Relaxed structures from a DFT study of EtSH adsorbed on bare TiN(100)

They can include metastable forms and reference structures, such as a clean host or a free molecule. Learned potentials proposed many of the starting structures, and made any amorphous part.

A slab (C2H6N52STi52), relaxed in r2SCAN+rVV10 with the first 52 atoms held:
113
Lattice="10.77 0 0 0 10.77 0 0 0 27" pbc="T T F"
N 0 0 5
Ti 2.071 0.414 5
N 4.142 0.828 5
Ti 6.213 1.243 5
N 8.285 1.657 5
Ti 10.356 2.071 5
N 1.657 2.485 5
Ti 3.728 2.9 5
N 5.799 3.314 5
Ti 7.87 3.728 5
N 9.941 4.142 5
Ti 1.243 4.557 5
N 3.314 4.971 5
Ti 5.385 5.385 5
N 7.456 5.799 5
Ti 9.527 6.213 5
N 0.828 6.628 5
Ti 2.9 7.042 5
N 4.971 7.456 5
Ti 7.042 7.87 5
N 9.113 8.285 5
Ti 0.414 8.699 5
N 2.485 9.113 5
Ti 4.557 9.527 5
N 6.628 9.941 5
Ti 8.699 10.356 5
Ti 0 0 7.112
N 2.071 0.414 7.112
Ti 4.142 0.828 7.112
N 6.213 1.243 7.112
Ti 8.285 1.657 7.112
N 10.356 2.071 7.112
Ti 1.657 2.485 7.112
N 3.728 2.9 7.112
Ti 5.799 3.314 7.112
N 7.87 3.728 7.112
Ti 9.941 4.142 7.112
N 1.243 4.557 7.112
Ti 3.314 4.971 7.112
N 5.385 5.385 7.112
Ti 7.456 5.799 7.112
N 9.527 6.213 7.112
Ti 0.828 6.628 7.112
N 2.9 7.042 7.112
Ti 4.971 7.456 7.112
N 7.042 7.87 7.112
Ti 9.113 8.285 7.112
N 0.414 8.699 7.112
Ti 2.485 9.113 7.112
N 4.557 9.527 7.112
Ti 6.628 9.941 7.112
N 8.699 10.356 7.112
Ti 2.071 0.413 9.222
N 4.142 0.827 9.238
Ti 6.214 1.243 9.22
N 8.286 1.655 9.239
Ti 10.357 2.067 9.22
N 1.656 2.485 9.238
Ti 3.728 2.899 9.22
N 5.8 3.314 9.238
Ti 7.871 3.731 9.218
N 9.941 4.145 9.24
Ti 1.242 4.556 9.22
N 3.313 4.971 9.238
Ti 5.384 5.385 9.22
N 7.457 5.801 9.24
Ti 9.525 6.23 9.231
N 0.827 6.628 9.24
Ti 2.896 7.041 9.218
N 4.974 7.457 9.241
Ti 7.059 7.873 9.233
N 9.113 8.285 9.236
Ti 0.397 8.696 9.235
N 2.482 9.112 9.238
Ti 4.559 9.527 9.217
N 6.629 9.941 9.24
Ti 8.702 10.341 9.232
N 0 10.769 9.235
Ti 0.004 0.007 11.227
Ti 4.141 0.827 11.229
Ti 8.284 1.661 11.225
Ti 1.657 2.488 11.229
Ti 5.799 3.312 11.228
Ti 9.942 4.141 11.229
Ti 3.316 4.971 11.229
Ti 7.453 5.793 11.228
Ti 0.833 6.623 11.231
Ti 4.968 7.456 11.228
Ti 2.488 9.11 11.226
Ti 6.622 9.943 11.227
Ti 9.117 8.285 11.305
N 2.074 0.415 11.385
N 6.213 1.243 11.386
N 10.356 2.072 11.387
N 3.728 2.899 11.384
N 7.869 3.728 11.383
N 1.244 4.555 11.383
N 5.384 5.383 11.384
N 9.531 6.2 11.377
N 2.901 7.04 11.384
N 7.029 7.868 11.379
N 0.429 8.7 11.377
N 4.556 9.528 11.384
N 8.697 10.367 11.376
H 0.362 10.257 13.708
S 9.152 8.184 13.986
H 8.593 10.514 13.953
H 7.835 7.971 14.168
C 9.192 9.899 14.626
C 10.629 10.382 14.673
H 10.661 0.671 14.935
H 0.444 9.822 15.404
H 8.745 9.897 15.62

A slab (C2H6N52STi52), relaxed in r2SCAN+rVV10 with the first 52 atoms held:
113
Lattice="10.77 0 0 0 10.77 0 0 0 27" pbc="T T F"
N 0 0 5
Ti 2.071 0.414 5
N 4.142 0.828 5
Ti 6.213 1.243 5
N 8.285 1.657 5
Ti 10.356 2.071 5
N 1.657 2.485 5
Ti 3.728 2.9 5
N 5.799 3.314 5
Ti 7.87 3.728 5
N 9.941 4.142 5
Ti 1.243 4.557 5
N 3.314 4.971 5
Ti 5.385 5.385 5
N 7.456 5.799 5
Ti 9.527 6.213 5
N 0.828 6.628 5
Ti 2.9 7.042 5
N 4.971 7.456 5
Ti 7.042 7.87 5
N 9.113 8.285 5
Ti 0.414 8.699 5
N 2.485 9.113 5
Ti 4.557 9.527 5
N 6.628 9.941 5
Ti 8.699 10.356 5
Ti 0 0 7.112
N 2.071 0.414 7.112
Ti 4.142 0.828 7.112
N 6.213 1.243 7.112
Ti 8.285 1.657 7.112
N 10.356 2.071 7.112
Ti 1.657 2.485 7.112
N 3.728 2.9 7.112
Ti 5.799 3.314 7.112
N 7.87 3.728 7.112
Ti 9.941 4.142 7.112
N 1.243 4.557 7.112
Ti 3.314 4.971 7.112
N 5.385 5.385 7.112
Ti 7.456 5.799 7.112
N 9.527 6.213 7.112
Ti 0.828 6.628 7.112
N 2.9 7.042 7.112
Ti 4.971 7.456 7.112
N 7.042 7.87 7.112
Ti 9.113 8.285 7.112
N 0.414 8.699 7.112
Ti 2.485 9.113 7.112
N 4.557 9.527 7.112
Ti 6.628 9.941 7.112
N 8.699 10.356 7.112
N 0.002 0 9.24
Ti 2.075 0.397 9.234
N 4.142 0.827 9.241
Ti 6.214 1.242 9.22
N 8.285 1.656 9.238
Ti 10.356 2.073 9.22
N 1.658 2.483 9.241
Ti 3.728 2.897 9.217
N 5.798 3.314 9.238
Ti 7.87 3.728 9.22
N 9.942 4.143 9.238
Ti 1.243 4.56 9.219
N 3.313 4.974 9.239
Ti 5.385 5.384 9.22
N 7.456 5.8 9.238
Ti 9.528 6.214 9.222
N 0.829 6.629 9.235
Ti 2.897 7.06 9.236
N 4.969 7.456 9.241
Ti 7.039 7.87 9.217
N 9.116 8.286 9.239
Ti 0.43 8.701 9.23
N 2.485 9.113 9.235
Ti 4.541 9.525 9.23
N 6.625 9.941 9.239
Ti 8.702 10.357 9.218
Ti 10.765 0.005 11.228
Ti 4.146 0.832 11.23
Ti 8.283 1.656 11.229
Ti 1.657 2.487 11.229
Ti 5.799 3.315 11.229
Ti 9.942 4.14 11.229
Ti 3.315 4.968 11.226
Ti 7.458 5.8 11.229
Ti 0.824 6.622 11.225
Ti 4.978 7.454 11.23
Ti 9.107 8.287 11.225
Ti 6.629 9.941 11.228
Ti 2.49 9.113 11.303
N 2.067 0.427 11.384
N 6.215 1.244 11.383
N 10.354 2.073 11.384
N 3.73 2.9 11.384
N 7.87 3.728 11.384
N 1.242 4.556 11.388
N 5.387 5.383 11.384
N 9.526 6.213 11.387
N 2.903 7.028 11.382
N 7.043 7.87 11.384
N 0.402 8.697 11.371
N 4.57 9.53 11.369
N 8.698 10.357 11.385
H 0.544 7.73 13.819
S 2.535 9.041 13.966
H 2.004 6.769 14.103
H 1.668 10.026 14.278
C 1.448 7.651 14.43
C 1.127 7.597 15.911
H 0.502 6.726 16.122
H 0.581 8.487 16.227
H 2.035 7.523 16.509

A slab (C2H6N52STi52), relaxed in r2SCAN+rVV10 with the first 52 atoms held:
113
Lattice="10.77 0 0 0 10.77 0 0 0 27" pbc="T T F"
N 0 0 5
Ti 2.071 0.414 5
N 4.142 0.828 5
Ti 6.213 1.243 5
N 8.285 1.657 5
Ti 10.356 2.071 5
N 1.657 2.485 5
Ti 3.728 2.9 5
N 5.799 3.314 5
Ti 7.87 3.728 5
N 9.941 4.142 5
Ti 1.243 4.557 5
N 3.314 4.971 5
Ti 5.385 5.385 5
N 7.456 5.799 5
Ti 9.527 6.213 5
N 0.828 6.628 5
Ti 2.9 7.042 5
N 4.971 7.456 5
Ti 7.042 7.87 5
N 9.113 8.285 5
Ti 0.414 8.699 5
N 2.485 9.113 5
Ti 4.557 9.527 5
N 6.628 9.941 5
Ti 8.699 10.356 5
Ti 0 0 7.112
N 2.071 0.414 7.112
Ti 4.142 0.828 7.112
N 6.213 1.243 7.112
Ti 8.285 1.657 7.112
N 10.356 2.071 7.112
Ti 1.657 2.485 7.112
N 3.728 2.9 7.112
Ti 5.799 3.314 7.112
N 7.87 3.728 7.112
Ti 9.941 4.142 7.112
N 1.243 4.557 7.112
Ti 3.314 4.971 7.112
N 5.385 5.385 7.112
Ti 7.456 5.799 7.112
N 9.527 6.213 7.112
Ti 0.828 6.628 7.112
N 2.9 7.042 7.112
Ti 4.971 7.456 7.112
N 7.042 7.87 7.112
Ti 9.113 8.285 7.112
N 0.414 8.699 7.112
Ti 2.485 9.113 7.112
N 4.557 9.527 7.112
Ti 6.628 9.941 7.112
N 8.699 10.356 7.112
Ti 2.072 0.414 9.221
N 4.143 0.828 9.238
Ti 6.214 1.244 9.22
N 8.286 1.654 9.241
Ti 10.356 2.069 9.218
N 1.656 2.485 9.238
Ti 3.728 2.9 9.221
N 5.8 3.314 9.239
Ti 7.87 3.73 9.218
N 9.941 4.145 9.238
Ti 1.242 4.556 9.221
N 3.314 4.972 9.238
Ti 5.384 5.385 9.221
N 7.456 5.801 9.24
Ti 9.524 6.23 9.235
N 0.827 6.628 9.236
Ti 2.897 7.042 9.219
N 4.973 7.457 9.239
Ti 7.057 7.873 9.23
N 9.113 8.285 9.236
Ti 0.398 8.696 9.229
N 2.483 9.112 9.24
Ti 4.56 9.528 9.218
N 6.629 9.942 9.241
Ti 8.701 10.339 9.236
N 0 10.768 9.239
Ti 0.006 0.005 11.226
Ti 4.141 0.828 11.229
Ti 8.287 1.659 11.23
Ti 1.657 2.488 11.229
Ti 5.8 3.313 11.229
Ti 9.942 4.14 11.226
Ti 3.316 4.972 11.229
Ti 7.45 5.795 11.228
Ti 0.834 6.625 11.224
Ti 4.969 7.457 11.228
Ti 2.489 9.114 11.228
Ti 6.621 9.944 11.231
Ti 9.105 8.281 11.305
N 2.073 0.415 11.384
N 6.212 1.244 11.383
N 10.358 2.072 11.384
N 3.728 2.9 11.384
N 7.87 3.728 11.387
N 1.244 4.556 11.386
N 5.383 5.384 11.383
N 9.532 6.202 11.377
N 2.9 7.041 11.385
N 7.028 7.867 11.37
N 0.426 8.701 11.376
N 4.556 9.529 11.383
N 8.697 10.369 11.383
H 9.338 5.507 13.928
H 0.402 7.263 13.896
S 9.051 8.39 13.979
H 9.74 9.541 14.106
C 10.354 7.279 14.622
C 9.773 5.897 14.85
H 10.561 5.211 15.169
H 8.999 5.916 15.618
H 10.73 7.71 15.551

A slab (C2H6N52STi52), relaxed in rev-vdW-DF2 with the first 52 atoms held:
113
Lattice="10.7851 0 0 0 10.7851 0 0 0 27.0378" pbc="T T F"
N 0 0 5.007
Ti 2.074 0.415 5.007
N 4.148 0.829 5.007
Ti 6.222 1.245 5.007
N 8.297 1.659 5.007
Ti 10.37 2.074 5.007
N 1.659 2.489 5.007
Ti 3.733 2.904 5.007
N 5.807 3.319 5.007
Ti 7.881 3.733 5.007
N 9.955 4.148 5.007
Ti 1.245 4.563 5.007
N 3.319 4.978 5.007
Ti 5.393 5.393 5.007
N 7.466 5.807 5.007
Ti 9.54 6.222 5.007
N 0.829 6.637 5.007
Ti 2.904 7.052 5.007
N 4.978 7.466 5.007
Ti 7.052 7.881 5.007
N 9.126 8.297 5.007
Ti 0.415 8.711 5.007
N 2.489 9.126 5.007
Ti 4.563 9.54 5.007
N 6.637 9.955 5.007
Ti 8.711 10.37 5.007
Ti 0 0 7.122
N 2.074 0.415 7.122
Ti 4.148 0.829 7.122
N 6.222 1.245 7.122
Ti 8.297 1.659 7.122
N 10.37 2.074 7.122
Ti 1.659 2.489 7.122
N 3.733 2.904 7.122
Ti 5.807 3.319 7.122
N 7.881 3.733 7.122
Ti 9.955 4.148 7.122
N 1.245 4.563 7.122
Ti 3.319 4.978 7.122
N 5.393 5.393 7.122
Ti 7.466 5.807 7.122
N 9.54 6.222 7.122
Ti 0.829 6.637 7.122
N 2.904 7.052 7.122
Ti 4.978 7.466 7.122
N 7.052 7.881 7.122
Ti 9.126 8.297 7.122
N 0.415 8.711 7.122
Ti 2.489 9.126 7.122
N 4.563 9.54 7.122
Ti 6.637 9.955 7.122
N 8.711 10.37 7.122
Ti 2.074 0.414 9.231
Ti 6.222 1.245 9.229
Ti 10.371 2.071 9.228
Ti 3.733 2.903 9.229
Ti 7.882 3.736 9.227
Ti 1.244 4.562 9.23
Ti 5.391 5.393 9.229
Ti 9.538 6.239 9.241
Ti 2.9 7.051 9.227
Ti 7.069 7.884 9.242
N 9.125 8.297 9.247
Ti 0.398 8.708 9.244
Ti 4.565 9.54 9.227
Ti 8.714 10.355 9.241
N 0 10.784 9.248
N 4.148 0.829 9.252
N 8.297 1.657 9.252
N 1.659 2.489 9.252
N 5.808 3.319 9.251
N 9.955 4.151 9.254
N 3.318 4.978 9.252
N 7.467 5.808 9.253
N 0.828 6.637 9.253
N 4.981 7.467 9.254
N 2.486 9.124 9.252
N 6.638 9.955 9.253
Ti 0.004 0.007 11.239
Ti 4.147 0.829 11.244
Ti 8.296 1.663 11.24
Ti 1.659 2.491 11.243
Ti 5.807 3.316 11.244
Ti 9.956 4.147 11.244
Ti 3.321 4.978 11.244
Ti 7.463 5.8 11.242
Ti 0.835 6.632 11.245
Ti 4.975 7.467 11.244
Ti 2.491 9.123 11.241
Ti 6.63 9.957 11.242
Ti 9.13 8.297 11.316
N 2.076 0.416 11.399
N 6.221 1.245 11.399
N 10.371 2.074 11.4
N 3.733 2.903 11.397
N 7.88 3.733 11.397
N 1.246 4.561 11.397
N 5.391 5.39 11.397
N 9.544 6.209 11.392
N 2.905 7.05 11.398
N 7.04 7.879 11.394
N 0.429 8.713 11.393
N 4.562 9.541 11.398
N 8.709 10.382 11.393
H 0.365 10.297 13.797
S 9.169 8.164 13.995
H 8.601 10.51 14.006
H 7.841 7.939 14.175
C 9.194 9.873 14.679
C 10.632 10.36 14.77
H 10.657 0.625 15.096
H 0.432 9.758 15.481
H 8.722 9.844 15.67

A slab (C2H6N52STi52), relaxed in vdW-DF2 with the first 52 atoms held:
113
Lattice="11.0371 0 0 0 11.0371 0 0 0 27.6696" pbc="T T F"
N 0 0 5.124
Ti 2.122 0.424 5.124
N 4.245 0.849 5.124
Ti 6.367 1.274 5.124
N 8.491 1.698 5.124
Ti 10.613 2.122 5.124
N 1.698 2.547 5.124
Ti 3.821 2.972 5.124
N 5.943 3.396 5.124
Ti 8.065 3.821 5.124
N 10.188 4.245 5.124
Ti 1.274 4.67 5.124
N 3.396 5.094 5.124
Ti 5.519 5.519 5.124
N 7.641 5.943 5.124
Ti 9.763 6.367 5.124
N 0.849 6.792 5.124
Ti 2.972 7.217 5.124
N 5.094 7.641 5.124
Ti 7.217 8.065 5.124
N 9.339 8.491 5.124
Ti 0.424 8.915 5.124
N 2.547 9.339 5.124
Ti 4.67 9.763 5.124
N 6.792 10.188 5.124
Ti 8.915 10.613 5.124
Ti 0 0 7.288
N 2.122 0.424 7.288
Ti 4.245 0.849 7.288
N 6.367 1.274 7.288
Ti 8.491 1.698 7.288
N 10.613 2.122 7.288
Ti 1.698 2.547 7.288
N 3.821 2.972 7.288
Ti 5.943 3.396 7.288
N 8.065 3.821 7.288
Ti 10.188 4.245 7.288
N 1.274 4.67 7.288
Ti 3.396 5.094 7.288
N 5.519 5.519 7.288
Ti 7.641 5.943 7.288
N 9.763 6.367 7.288
Ti 0.849 6.792 7.288
N 2.972 7.217 7.288
Ti 5.094 7.641 7.288
N 7.217 8.065 7.288
Ti 9.339 8.491 7.288
N 0.424 8.915 7.288
Ti 2.547 9.339 7.288
N 4.67 9.763 7.288
Ti 6.792 10.188 7.288
N 8.915 10.613 7.288
Ti 2.123 0.424 9.448
Ti 6.367 1.274 9.447
Ti 10.613 2.119 9.445
Ti 3.82 2.971 9.447
Ti 8.066 3.824 9.444
Ti 1.273 4.669 9.447
Ti 5.517 5.519 9.447
Ti 2.967 7.216 9.444
Ti 4.673 9.763 9.444
N 0 -0.001 9.475
N 4.245 0.848 9.479
N 8.491 1.696 9.48
N 1.697 2.547 9.478
N 5.944 3.396 9.478
N 10.187 4.248 9.482
N 3.396 5.095 9.478
N 7.641 5.944 9.48
Ti 9.761 6.388 9.463
N 0.848 6.792 9.48
N 5.097 7.642 9.482
Ti 7.238 8.069 9.464
N 9.338 8.491 9.475
Ti 0.403 8.911 9.466
N 2.544 9.338 9.48
N 6.793 10.188 9.48
Ti 8.918 10.593 9.464
Ti 0.007 0.011 11.507
Ti 4.241 0.848 11.514
Ti 8.49 1.701 11.511
Ti 1.698 2.552 11.514
Ti 5.943 3.392 11.514
Ti 10.187 4.244 11.514
Ti 3.4 5.095 11.514
Ti 7.635 5.933 11.512
Ti 0.857 6.785 11.515
Ti 5.092 7.642 11.514
Ti 2.549 9.336 11.511
Ti 6.782 10.193 11.512
N 9.767 6.354 11.649
Ti 9.342 8.491 11.595
N 2.124 0.426 11.654
N 6.366 1.274 11.654
N 10.614 2.123 11.656
N 3.82 2.971 11.652
N 8.064 3.82 11.653
N 1.275 4.668 11.652
N 5.517 5.516 11.653
N 2.973 7.215 11.653
N 7.204 8.063 11.651
N 0.439 8.917 11.651
N 4.669 9.765 11.653
N 8.912 10.626 11.652
H 0.308 10.583 14.257
S 9.381 8.35 14.39
H 8.801 10.716 14.437
H 8.062 8.112 14.577
C 9.388 10.083 15.102
C 10.83 10.59 15.223
H 10.83 0.581 15.593
H 0.376 9.973 15.91
H 8.907 10.033 16.078
